Relaxed structures: GaN/AlN on Al0.5Ga0.5N(0001)

Each layer is strained to the substrate's lattice, and an alloy is one quasirandom cell.

A superlattice of the two layers (6 Al, 6 Ga and 12 N atoms), relaxed in r2SCAN:
24
Lattice="3.142 0 0 -1.571 2.721 0 0 0 30.4364" pbc="T T T"
N 1.571 0.907 0.646
Ga 0 1.814 1.302
N 0 1.814 3.258
Ga 1.571 0.907 3.904
N 1.571 0.907 5.861
Ga 0 1.814 6.506
N 0 1.814 8.464
Ga 1.571 0.907 9.11
N 1.571 0.907 11.068
Ga 0 1.814 11.715
N 0 1.814 13.672
Ga 1.571 0.907 14.322
N 1.571 0.907 16.286
Al 0 1.814 16.854
N 0 1.814 18.743
Al 1.571 0.907 19.323
N 1.571 0.907 21.211
Al 0 1.814 21.791
N 0 1.814 23.68
Al 1.571 0.907 24.26
N 1.571 0.907 26.149
Al 0 1.814 26.729
N 0 1.814 28.617
Al 1.571 0.907 29.194
